Relaxed structures from a DFT study of atomic F adsorbed on Ni/Si-terminated NiSi(010) (axes b < a < c)

They can include metastable forms and reference structures, such as a clean host or a free molecule. Learned potentials proposed many of the starting structures, and made any amorphous part.

A slab (FNi40Si40), relaxed in rev-vdW-DF2 with the first 32 atoms held:
81
Lattice="11.2008 0 0 -5.6004 10.3126 0 0 0 22.5" pbc="T T F"
Ni 1.742 0.04 6
Ni 7.342 0.04 6
Si -0.473 0.931 6
Si 5.128 0.931 6
Ni 1.058 2.618 6
Ni 6.659 2.618 6
Si 3.273 3.509 6
Si 8.873 3.509 6
Ni 1.742 5.196 6
Ni 7.343 5.196 6
Si -0.473 6.087 6
Si 5.128 6.087 6
Ni 1.058 7.774 6
Ni 6.659 7.774 6
Si -2.328 8.666 6
Si 3.273 8.666 6
Si 2.328 1.647 7.682
Si 7.928 1.647 7.682
Ni -1.058 2.538 7.682
Ni 4.542 2.538 7.682
Si 0.473 4.225 7.682
Si 6.073 4.225 7.682
Ni -1.742 5.117 7.682
Ni 3.858 5.117 7.682
Si -3.273 6.803 7.682
Si 2.328 6.803 7.682
Ni -1.058 7.695 7.682
Ni 4.542 7.695 7.682
Si 0.473 9.382 7.682
Si 6.073 9.382 7.682
Ni -1.742 10.273 7.682
Ni 3.858 10.273 7.682
Si 5.161 0.94 9.33
Si 3.263 3.528 9.335
Ni 1.741 5.207 9.348
Ni 7.359 5.2 9.342
Si -0.464 6.09 9.341
Si 5.146 6.097 9.341
Ni 1.057 7.784 9.35
Si -2.35 8.669 9.343
Ni 7.356 0.049 9.362
Ni 1.726 0.05 9.393
Si -0.486 0.949 9.37
Ni 1.046 2.629 9.368
Ni 6.677 2.632 9.357
Si 8.889 3.497 9.377
Ni 6.65 7.791 9.357
Si 3.271 8.677 9.357
Si 2.393 1.681 11.002
Ni 4.555 2.562 10.975
Si 0.449 4.223 11.033
Si 6.081 4.245 11.025
Ni -1.734 5.12 11.016
Ni 3.887 5.132 11.006
Si -3.271 6.79 11.031
Si 2.324 6.784 11.034
Ni -1.081 7.684 11.002
Ni 4.518 7.694 11.031
Si 0.442 9.369 11.021
Ni -1.715 10.281 10.978
Si 7.927 1.642 11.069
Ni -1.085 2.529 11.134
Si 6.037 9.371 11.064
Ni 3.879 10.287 11.068
Ni 1.791 0.096 12.484
Ni 1.136 2.675 12.54
Ni 7.283 0.063 12.562
Si 5.17 0.931 12.642
Ni 6.63 2.676 12.58
Ni 1.745 5.207 12.566
Ni 7.322 5.248 12.597
Ni 1.019 7.785 12.562
Ni 6.675 7.806 12.576
Si 3.12 8.637 12.612
Si -2.395 8.651 12.639
Si -0.335 0.946 12.726
Si 3.269 3.503 12.676
Si 8.764 3.53 12.692
Si -0.408 6.04 12.671
Si 5.192 6.077 12.672
F 10.209 0.736 14.201

A slab (FNi40Si40), relaxed in rev-vdW-DF2 with the first 32 atoms held:
81
Lattice="11.2008 0 0 -5.6004 10.3126 0 0 0 22.5" pbc="T T F"
Ni 1.742 0.04 6
Ni 7.342 0.04 6
Si -0.473 0.931 6
Si 5.128 0.931 6
Ni 1.058 2.618 6
Ni 6.659 2.618 6
Si 3.273 3.509 6
Si 8.873 3.509 6
Ni 1.742 5.196 6
Ni 7.343 5.196 6
Si -0.473 6.087 6
Si 5.128 6.087 6
Ni 1.058 7.774 6
Ni 6.659 7.774 6
Si -2.328 8.666 6
Si 3.273 8.666 6
Si 2.328 1.647 7.682
Si 7.928 1.647 7.682
Ni -1.058 2.538 7.682
Ni 4.542 2.538 7.682
Si 0.473 4.225 7.682
Si 6.073 4.225 7.682
Ni -1.742 5.117 7.682
Ni 3.858 5.117 7.682
Si -3.273 6.803 7.682
Si 2.328 6.803 7.682
Ni -1.058 7.695 7.682
Ni 4.542 7.695 7.682
Si 0.473 9.382 7.682
Si 6.073 9.382 7.682
Ni -1.742 10.273 7.682
Ni 3.858 10.273 7.682
Si 5.141 0.949 9.335
Ni 1.044 2.624 9.342
Ni 6.664 2.633 9.347
Si 3.256 3.517 9.339
Si 8.869 3.511 9.344
Ni 7.35 5.202 9.346
Si -0.45 6.092 9.344
Si -2.355 8.673 9.334
Ni 1.728 0.049 9.36
Ni 7.358 0.045 9.368
Si -0.485 0.919 9.378
Ni 1.753 5.208 9.354
Si 5.134 6.101 9.356
Ni 1.077 7.788 9.393
Ni 6.649 7.787 9.363
Si 3.29 8.68 9.373
Si 7.95 1.645 11.035
Si 2.321 1.668 11.027
Ni -1.064 2.54 11.021
Ni 4.516 2.552 11
Si 0.474 4.21 11.029
Si 6.078 4.208 11.028
Ni -1.718 5.107 11.006
Ni 3.886 5.114 11.026
Si -3.246 6.786 11.024
Ni -1.085 7.697 10.986
Si 0.404 9.415 11.001
Ni -1.756 10.3 10.979
Si 2.365 6.788 11.062
Ni 4.522 7.702 11.075
Si 6.073 9.371 11.068
Ni 3.885 10.264 11.134
Ni 7.263 0.094 12.537
Ni 1.011 7.831 12.481
Ni 1.771 0.093 12.579
Ni 6.654 2.634 12.565
Ni 1.081 2.674 12.6
Ni 1.732 5.223 12.576
Ni 7.379 5.199 12.566
Si -0.4 6.073 12.631
Si 5.273 6.052 12.619
Ni 6.714 7.793 12.566
Si -2.377 8.659 12.645
Si 5.132 0.933 12.67
Si -0.361 0.956 12.68
Si 3.216 3.492 12.679
Si 8.806 3.455 12.682
Si 3.133 8.677 12.733
F 3.784 8.465 14.211

A slab (FNi40Si40), relaxed in rev-vdW-DF2 with the first 32 atoms held:
81
Lattice="11.2008 0 0 -5.6004 10.3126 0 0 0 22.5" pbc="T T F"
Ni 1.742 0.04 6
Ni 7.342 0.04 6
Si -0.473 0.931 6
Si 5.128 0.931 6
Ni 1.058 2.618 6
Ni 6.659 2.618 6
Si 3.273 3.509 6
Si 8.873 3.509 6
Ni 1.742 5.196 6
Ni 7.343 5.196 6
Si -0.473 6.087 6
Si 5.128 6.087 6
Ni 1.058 7.774 6
Ni 6.659 7.774 6
Si -2.328 8.666 6
Si 3.273 8.666 6
Si 2.328 1.647 7.682
Si 7.928 1.647 7.682
Ni -1.058 2.538 7.682
Ni 4.542 2.538 7.682
Si 0.473 4.225 7.682
Si 6.073 4.225 7.682
Ni -1.742 5.117 7.682
Ni 3.858 5.117 7.682
Si -3.273 6.803 7.682
Si 2.328 6.803 7.682
Ni -1.058 7.695 7.682
Ni 4.542 7.695 7.682
Si 0.473 9.382 7.682
Si 6.073 9.382 7.682
Ni -1.742 10.273 7.682
Ni 3.858 10.273 7.682
Ni 1.735 0.049 9.337
Ni 7.355 0.051 9.345
Si 5.161 0.948 9.323
Ni 6.658 2.638 9.348
Si -0.434 6.11 9.328
Si -2.357 8.656 9.322
Si -0.47 0.944 9.354
Ni 1.058 2.634 9.359
Si 3.283 3.526 9.363
Si 8.861 3.494 9.358
Ni 1.754 5.205 9.371
Ni 7.338 5.196 9.374
Si 5.13 6.091 9.362
Ni 1.077 7.803 9.379
Ni 6.646 7.782 9.353
Si 3.279 8.679 9.359
Ni -1.742 10.275 10.91
Si 2.341 1.641 11.017
Si 7.893 1.615 11.046
Ni 4.548 2.535 11.031
Si 0.437 4.207 11.038
Ni -1.734 5.147 10.951
Si -3.254 6.83 11.026
Ni -1.066 7.721 10.997
Si 6.088 9.377 11.041
Ni 3.873 10.28 11.049
Ni -1.105 2.517 11.074
Si 6.096 4.184 11.095
Ni 3.9 5.126 11.064
Si 2.343 6.796 11.063
Ni 4.526 7.717 11.051
Si 0.474 9.428 11.063
Ni 1.799 0.073 12.575
Ni 1.066 2.637 12.562
Si 8.824 3.573 12.639
Ni 1.717 5.212 12.563
Ni 7.377 5.265 12.577
Si -0.427 6.058 12.64
Ni 1.021 7.805 12.568
Ni 6.709 7.835 12.592
Ni 7.233 0.102 12.731
Si -0.343 0.879 12.664
Si 4.999 0.876 12.688
Ni 6.651 2.611 12.677
Si 3.183 3.479 12.656
Si 5.249 6.108 12.661
Si -2.34 8.654 12.675
Si 3.133 8.68 12.658
F 7.568 1.466 14.126
